Relaxed structures: R-3c LaAlO3(11-20) on F-43m BeSe(110)

1 cell of LaAlO3(11-20) on 2 of BeSe(110), with [1-10-1] along [001]; the film is strained by −3.4% and −3.6% in the plane and +2.0% along its normal. The learned potential PET-MAD placed the film on the substrate, for up to three pairs of terminations. DFT then relaxed up to 6 Å on each side of the interface, with the rest of the substrate held and the rest of the film rigid, and the same atoms of each slab alone.

The interface (14 Al, 20 Be, 14 La, 42 O and 20 Se atoms), relaxed in r2SCAN+rVV10:
110
Lattice="0 5.1555 0 -7.291 0 0 0 0 50.4" pbc="T T F"
Se -7.289 1.208 6.888
Se -3.643 1.208 6.888
Be -5.466 2.209 7.436
Be -1.821 2.209 7.436
Be -7.288 0.011 8.766
Be -3.643 0.011 8.766
Se -5.467 3.871 8.828
Se -1.821 3.871 8.828
Se -7.29 1.28 10.636
Se -3.645 1.28 10.636
Be -5.467 2.573 10.657
Be -1.821 2.573 10.657
Be -3.646 0 12.457
Be 0 0 12.457
Se -5.468 3.867 12.457
Se -1.823 3.867 12.457
Se -3.646 1.289 14.28
Se 0 1.289 14.28
Be -5.468 2.578 14.28
Be -1.823 2.578 14.28
Be -3.646 0 16.102
Be 0 0 16.102
Se -5.468 3.867 16.102
Se -1.823 3.867 16.102
Se -3.646 1.289 17.925
Se 0 1.289 17.925
Be -5.468 2.578 17.925
Be -1.823 2.578 17.925
Se -5.469 3.867 19.727
Se -1.823 3.869 19.73
Be -3.646 5.153 19.752
Be 0 5.153 19.753
Be -5.469 2.552 21.514
Be -1.823 2.552 21.513
Se -3.643 1.289 21.576
Se -0.003 1.288 21.58
Se -5.469 3.837 23.299
Se -1.824 3.792 23.331
Be -3.631 0.044 23.451
Be -0.016 0.042 23.458
O -3.62 0.626 24.91
O -0.028 0.622 24.922
O -5.469 2.127 26.095
La -5.468 4.646 26.068
La -1.827 4.647 26.112
Al -7.28 1.938 26.168
Al -3.66 1.932 26.164
O -1.826 2.118 26.216
O -7.246 3.393 27.353
O -3.694 3.367 27.385
O -3.707 0.772 27.547
O -7.236 0.797 27.574
O -1.824 4.603 28.739
La -1.828 2.042 28.831
La -5.467 2.05 28.844
Al -3.639 4.616 28.845
Al -0.011 4.61 28.844
O -5.471 4.591 28.96
O -3.562 0.749 30.207
O -3.563 3.321 30.199
O -0.087 3.276 30.151
O -0.086 0.703 30.255
O -5.47 2.034 31.417
Al -3.647 2.036 31.57
Al -0.002 2.036 31.57
La -5.472 4.613 31.55
La -1.826 4.613 31.589
O -1.825 2.038 31.722
O -3.739 0.714 32.897
O -7.196 3.359 32.895
O -7.198 0.781 32.971
O -3.743 3.29 32.971
O -1.825 4.612 34.144
La -5.472 2.035 34.317
La -1.826 2.035 34.278
Al -3.647 4.613 34.297
Al -0.002 4.613 34.297
O -5.47 4.615 34.45
O -3.551 0.781 35.622
O -0.093 3.291 35.624
O -0.098 0.713 35.698
O -3.553 3.359 35.699
O -5.47 2.034 36.871
Al -3.647 2.036 37.025
Al -0.002 2.036 37.024
La -5.472 4.613 37.005
La -1.826 4.613 37.044
O -1.825 2.038 37.177
O -3.731 0.7 38.33
O -7.204 0.741 38.373
O -7.196 3.324 38.383
O -3.746 3.284 38.426
O -1.825 4.584 39.61
La -5.477 2.044 39.747
La -1.823 2.05 39.693
Al -3.648 4.601 39.759
Al -0.001 4.606 39.758
O -5.47 4.62 39.883
O -3.561 0.825 40.984
O -0.092 0.804 41.008
O -3.58 3.347 41.212
O -0.064 3.325 41.184
Al -3.619 1.899 42.434
Al -0.026 1.892 42.441
La -5.472 4.658 42.502
O -5.471 2.201 42.592
La -1.822 4.651 42.587
O -1.821 2.232 42.792
O -3.672 0.436 43.541
O -7.267 0.431 43.557

The strained slab of R-3c LaAlO3(11-20) alone (14 Al, 14 La and 42 O atoms), relaxed in r2SCAN+rVV10:
70
Lattice="0 5.1555 0 -7.291 0 0 0 0 32" pbc="T T F"
O -3.609 0.415 6.722
O -0.038 0.418 6.739
O -5.468 2.191 7.481
La -5.468 4.611 7.631
O -1.827 2.165 7.733
Al -3.678 1.855 7.848
La -1.827 4.614 7.763
Al -7.262 1.862 7.855
O -7.205 3.317 9.058
O -3.735 3.296 9.084
O -7.192 0.791 9.3
O -3.756 0.769 9.274
O -1.826 4.58 10.367
La -1.829 2.009 10.532
Al -3.65 4.575 10.524
Al -0.002 4.569 10.523
La -5.467 2.021 10.578
O -5.472 4.55 10.704
O -3.546 0.705 11.915
O -0.112 3.245 11.852
O -3.541 3.286 11.896
O -0.102 0.664 11.96
O -5.471 2.002 13.119
Al -3.648 2.003 13.272
Al -0.003 2.003 13.272
La -5.473 4.58 13.253
La -1.827 4.58 13.292
O -1.826 2.005 13.425
O -3.74 0.681 14.599
O -7.197 3.326 14.598
O -7.199 0.749 14.674
O -3.744 3.258 14.673
O -1.826 4.58 15.846
La -5.473 2.003 16.019
La -1.827 2.002 15.98
Al -3.648 4.581 15.999
Al -0.003 4.581 16
O -5.471 4.583 16.152
O -3.552 0.748 17.325
O -0.094 3.259 17.326
O -0.098 0.68 17.401
O -3.554 3.326 17.401
O -5.471 2.002 18.574
Al -3.648 2.003 18.727
Al -0.003 2.003 18.727
La -5.473 4.58 18.707
La -1.827 4.58 18.746
O -1.826 2.005 18.879
O -3.732 0.667 20.032
O -7.205 0.709 20.076
O -7.197 3.291 20.086
O -3.747 3.251 20.129
O -1.826 4.552 21.312
La -5.478 2.011 21.45
La -1.824 2.017 21.396
Al -3.649 4.568 21.462
Al -0.002 4.574 21.461
O -5.471 4.588 21.586
O -3.562 0.792 22.687
O -0.093 0.771 22.71
O -3.581 3.314 22.915
O -0.065 3.292 22.887
Al -3.62 1.866 24.136
Al -0.027 1.859 24.143
La -5.473 4.626 24.204
O -5.472 2.168 24.295
La -1.823 4.619 24.29
O -1.822 2.199 24.494
O -3.673 0.403 25.244
O -7.268 0.398 25.259

The interface (14 Al, 20 Be, 14 La, 42 O and 20 Se atoms), relaxed in r2SCAN+rVV10:
110
Lattice="0 5.1555 0 -7.291 0 0 0 0 50.4" pbc="T T F"
Se -7.289 1.208 6.774
Se -3.643 1.208 6.774
Be -5.466 2.209 7.322
Be -1.821 2.209 7.322
Be -7.288 0.011 8.652
Be -3.643 0.011 8.652
Se -5.467 3.871 8.714
Se -1.821 3.871 8.714
Se -7.29 1.28 10.521
Se -3.645 1.28 10.521
Be -5.467 2.573 10.543
Be -1.821 2.573 10.543
Be -3.646 0 12.343
Be 0 0 12.343
Se -5.468 3.867 12.343
Se -1.823 3.867 12.343
Se -3.646 1.289 14.165
Se 0 1.289 14.165
Be -5.468 2.578 14.165
Be -1.823 2.578 14.165
Be -3.646 0 15.988
Be 0 0 15.988
Se -5.468 3.867 15.988
Se -1.823 3.867 15.988
Se -3.646 1.289 17.811
Se 0 1.289 17.811
Be -5.468 2.578 17.811
Be -1.823 2.578 17.811
Se -5.452 3.88 19.604
Se -1.83 3.88 19.615
Be -7.287 5.12 19.61
Be -3.64 0.05 19.689
Be -5.454 2.532 21.345
Se -7.284 1.265 21.418
Be -1.817 2.528 21.356
Se -3.636 1.296 21.569
Se -5.66 3.774 23.194
Se -1.587 3.738 23.252
Be -0.031 0.223 23.376
Be -3.63 3.752 23.735
O -0.062 0.904 24.834
O -3.641 3.307 25.224
La -5.558 2.2 25.876
La -1.796 2.192 26.029
O -5.472 4.843 26.154
Al -0.011 4.902 26.242
O -1.872 4.838 26.307
Al -3.694 4.695 26.398
O -7.253 3.371 27.249
O -3.736 1.148 27.291
O -7.257 0.847 27.661
O -3.739 3.71 27.841
O -1.843 2.246 28.76
Al -0.031 2.224 28.878
Al -3.669 2.252 28.895
La -5.514 4.831 28.945
La -1.842 4.822 28.925
O -5.504 2.237 29.044
O -3.589 0.861 30.164
O -0.107 3.6 30.171
O -0.123 1.021 30.35
O -3.577 3.424 30.403
O -5.494 4.82 31.489
La -5.496 2.242 31.623
Al -3.671 4.819 31.642
Al -0.026 4.819 31.642
La -1.85 2.241 31.662
O -1.849 4.817 31.795
O -7.222 0.917 33.044
O -3.763 0.985 32.969
O -7.22 3.495 32.968
O -3.767 3.564 33.043
O -1.849 2.242 34.216
Al -3.671 2.241 34.37
Al -0.026 2.241 34.37
La -5.496 4.819 34.389
La -1.85 4.819 34.35
O -5.494 2.239 34.522
O -3.575 0.918 35.695
O -0.117 3.563 35.696
O -0.122 0.986 35.771
O -3.577 3.495 35.771
O -5.494 4.82 36.944
La -5.496 2.242 37.078
La -1.85 2.241 37.116
Al -3.671 4.819 37.097
Al -0.026 4.819 37.097
O -1.849 4.817 37.249
O -3.758 1.032 38.367
O -7.226 3.45 38.366
O -7.235 0.881 38.538
O -3.754 3.602 38.538
O -1.849 2.241 39.697
Al -3.674 2.245 39.828
Al -0.023 2.237 39.829
La -5.496 4.82 39.824
La -1.851 4.82 39.775
O -5.495 2.24 39.945
O -3.602 0.843 40.99
O -0.094 3.641 40.99
O -0.089 1.019 41.382
O -3.608 3.465 41.381
Al -0.045 4.619 42.49
Al -3.651 5.019 42.491
La -5.495 2.243 42.583
O -5.495 4.819 42.584
La -1.851 2.243 42.673
O -1.848 4.82 42.769
O -3.706 1.296 43.632
O -7.285 3.182 43.63

The strained slab of R-3c LaAlO3(11-20) alone (14 Al, 14 La and 42 O atoms), relaxed in r2SCAN+rVV10:
70
Lattice="0 5.1555 0 -7.291 0 0 0 0 32" pbc="T T F"
O -0.051 1.292 6.726
O -3.627 3.211 6.724
O -5.485 4.828 7.604
La -5.484 2.25 7.662
La -1.84 2.25 7.757
O -1.839 4.828 7.791
Al -3.682 4.628 7.867
Al -7.288 5.027 7.867
O -3.728 1.033 8.961
O -7.241 3.467 8.961
O -7.235 0.848 9.369
O -3.735 3.652 9.369
O -1.84 2.251 10.398
Al -0.021 2.25 10.532
Al -3.658 2.251 10.533
La -1.839 4.828 10.527
La -5.485 4.828 10.571
O -5.485 2.249 10.666
O -3.576 0.886 11.814
O -0.102 3.615 11.814
O -0.112 1.043 12.001
O -3.568 3.457 12
O -5.484 4.829 13.12
La -5.486 2.251 13.254
La -1.841 2.25 13.293
Al -3.662 4.828 13.273
Al -0.016 4.828 13.273
O -1.839 4.826 13.426
O -3.753 0.994 14.6
O -7.211 3.505 14.598
O -7.213 0.927 14.675
O -3.757 3.573 14.674
O -1.839 2.251 15.847
Al -3.662 2.25 16
Al -0.016 2.25 16.001
La -5.486 4.828 16.02
La -1.841 4.829 15.981
O -5.485 2.248 16.153
O -3.565 0.927 17.326
O -0.108 3.572 17.327
O -0.112 0.995 17.401
O -3.567 3.504 17.402
O -5.484 4.829 18.575
La -5.486 2.251 18.708
La -1.841 2.25 18.747
Al -3.662 4.828 18.728
Al -0.016 4.828 18.728
O -1.839 4.826 18.88
O -3.748 1.041 19.997
O -7.217 3.459 19.997
O -7.225 0.89 20.169
O -3.745 3.611 20.169
O -1.839 2.251 21.328
La -1.842 4.83 21.406
Al -0.014 2.247 21.46
Al -3.665 2.255 21.459
La -5.487 4.829 21.455
O -5.485 2.249 21.575
O -3.593 0.852 22.621
O -0.084 3.65 22.62
O -0.079 1.028 23.013
O -3.599 3.474 23.012
Al -0.035 4.628 24.121
Al -3.642 5.028 24.122
La -5.485 2.252 24.214
O -5.485 4.828 24.215
La -1.842 2.252 24.303
O -1.838 4.829 24.4
O -3.696 1.305 25.263
O -7.276 3.191 25.261

The interface (14 Al, 20 Be, 14 La, 42 O and 20 Se atoms), relaxed in r2SCAN+rVV10:
110
Lattice="0 5.1555 0 -7.291 0 0 0 0 50.4" pbc="T T F"
Se -7.289 1.208 6.773
Se -3.643 1.208 6.773
Be -5.466 2.209 7.321
Be -1.821 2.209 7.321
Be -7.288 0.011 8.651
Be -3.643 0.011 8.651
Se -5.467 3.871 8.713
Se -1.821 3.871 8.713
Se -7.29 1.28 10.52
Se -3.645 1.28 10.52
Be -5.467 2.573 10.542
Be -1.821 2.573 10.542
Be -3.646 0 12.341
Be 0 0 12.341
Se -5.468 3.867 12.341
Se -1.823 3.867 12.341
Se -3.646 1.289 14.164
Se 0 1.289 14.164
Be -5.468 2.578 14.164
Be -1.823 2.578 14.164
Be -3.646 0 15.987
Be 0 0 15.987
Se -5.468 3.867 15.987
Se -1.823 3.867 15.987
Se -3.646 1.289 17.81
Se 0 1.289 17.81
Be -5.468 2.578 17.81
Be -1.823 2.578 17.81
Se -5.462 3.88 19.614
Se -1.84 3.881 19.603
Be -0.004 5.12 19.609
Be -3.652 0.05 19.687
Be -1.838 2.532 21.344
Se -0.008 1.265 21.415
Be -5.476 2.529 21.355
Se -3.657 1.297 21.569
Se -1.632 3.772 23.194
Se -5.709 3.739 23.251
Be -7.263 0.225 23.373
Be -3.664 3.74 23.728
O -7.231 0.906 24.83
O -3.655 3.293 25.216
La -1.738 2.197 25.881
La -5.5 2.189 26.032
O -1.825 4.842 26.142
Al -7.285 4.901 26.235
O -5.423 4.832 26.304
Al -3.601 4.687 26.389
O -3.559 1.129 27.307
O -0.047 3.38 27.263
O -0.044 0.853 27.644
O -3.548 3.693 27.82
O -5.454 2.243 28.751
Al -7.264 2.211 28.877
Al -3.627 2.253 28.895
La -5.451 4.815 28.923
La -1.782 4.824 28.94
O -1.792 2.232 29.05
O -3.709 0.886 30.197
O -7.186 3.566 30.204
O -7.166 0.985 30.312
O -3.726 3.451 30.364
O -1.801 4.815 31.487
La -1.803 2.237 31.621
Al -7.269 4.814 31.64
Al -3.623 4.814 31.64
La -5.448 2.237 31.66
O -5.447 4.812 31.793
O -3.529 0.913 33.042
O -0.07 0.981 32.967
O -3.527 3.491 32.965
O -0.074 3.559 33.041
O -5.446 2.238 34.214
La -5.448 4.815 34.348
Al -7.269 2.237 34.367
Al -3.624 2.236 34.368
La -1.803 4.814 34.387
O -1.801 2.235 34.52
O -7.172 0.913 35.693
O -3.715 3.559 35.694
O -3.719 0.982 35.769
O -7.174 3.491 35.769
O -1.801 4.815 36.941
La -5.448 2.237 37.114
La -1.803 2.237 37.075
Al -7.269 4.814 37.095
Al -3.623 4.814 37.095
O -5.447 4.812 37.247
O -3.528 0.995 38.398
O -0.074 3.477 38.398
O -0.059 0.908 38.502
O -3.54 3.565 38.501
O -5.445 2.237 39.691
Al -7.271 2.24 39.825
Al -3.62 2.234 39.824
La -5.449 4.816 39.774
La -1.803 4.816 39.821
O -1.8 2.235 39.948
O -3.698 0.846 41.001
O -7.194 3.627 41.003
O -7.203 1.004 41.366
O -3.686 3.469 41.366
Al -7.249 4.612 42.495
Al -3.643 5.018 42.495
La -1.803 2.239 42.577
O -1.8 4.816 42.588
La -5.448 2.238 42.668
O -5.447 4.813 42.776
O -3.591 1.3 43.633
O -0.014 3.171 43.633

The strained slab of R-3c LaAlO3(11-20) alone (14 Al, 14 La and 42 O atoms), relaxed in r2SCAN+rVV10:
70
Lattice="0 5.1555 0 -7.291 0 0 0 0 32" pbc="T T F"
O -7.244 1.297 6.72
O -3.671 3.202 6.719
O -1.812 4.827 7.592
La -1.812 2.248 7.663
La -5.457 2.248 7.758
O -5.457 4.827 7.787
Al -3.614 4.624 7.86
Al -0.01 5.029 7.86
O -3.566 1.022 8.974
O -0.059 3.475 8.973
O -0.069 0.855 9.354
O -3.556 3.642 9.353
O -5.458 2.249 10.391
Al -7.276 2.24 10.533
Al -3.639 2.257 10.533
La -5.457 4.826 10.527
La -1.812 4.826 10.569
O -1.812 2.248 10.671
O -3.723 0.917 11.85
O -7.194 3.581 11.849
O -7.178 1.008 11.963
O -3.736 3.489 11.963
O -1.812 4.828 13.119
La -5.459 2.249 13.292
La -1.814 2.249 13.253
Al -7.28 4.826 13.273
Al -3.635 4.826 13.272
O -5.458 4.825 13.425
O -0.081 0.993 14.599
O -3.538 3.503 14.598
O -3.54 0.925 14.674
O -0.085 3.572 14.673
O -5.457 2.25 15.846
Al -7.28 2.249 16
Al -3.635 2.249 16
La -5.459 4.827 15.98
La -1.814 4.827 16.019
O -1.812 2.247 16.152
O -7.184 0.926 17.325
O -3.726 3.571 17.326
O -3.73 0.994 17.401
O -7.186 3.503 17.401
O -1.812 4.828 18.574
La -5.459 2.249 18.747
La -1.814 2.249 18.707
Al -7.28 4.826 18.727
Al -3.635 4.826 18.727
O -5.458 4.825 18.879
O -3.539 1.007 20.03
O -0.085 3.489 20.03
O -0.07 0.92 20.134
O -3.551 3.577 20.133
O -5.456 2.249 21.323
La -5.46 4.828 21.406
Al -3.631 2.246 21.457
Al -7.282 2.252 21.457
La -1.815 4.828 21.453
O -1.811 2.247 21.58
O -3.709 0.858 22.633
O -7.205 3.639 22.635
O -7.214 1.017 22.998
O -3.697 3.481 22.998
Al -7.26 4.624 24.127
Al -3.654 5.03 24.127
La -1.814 2.251 24.21
O -1.811 4.828 24.22
La -5.459 2.251 24.3
O -5.458 4.825 24.408
O -3.602 1.312 25.266
O -0.025 3.183 25.265
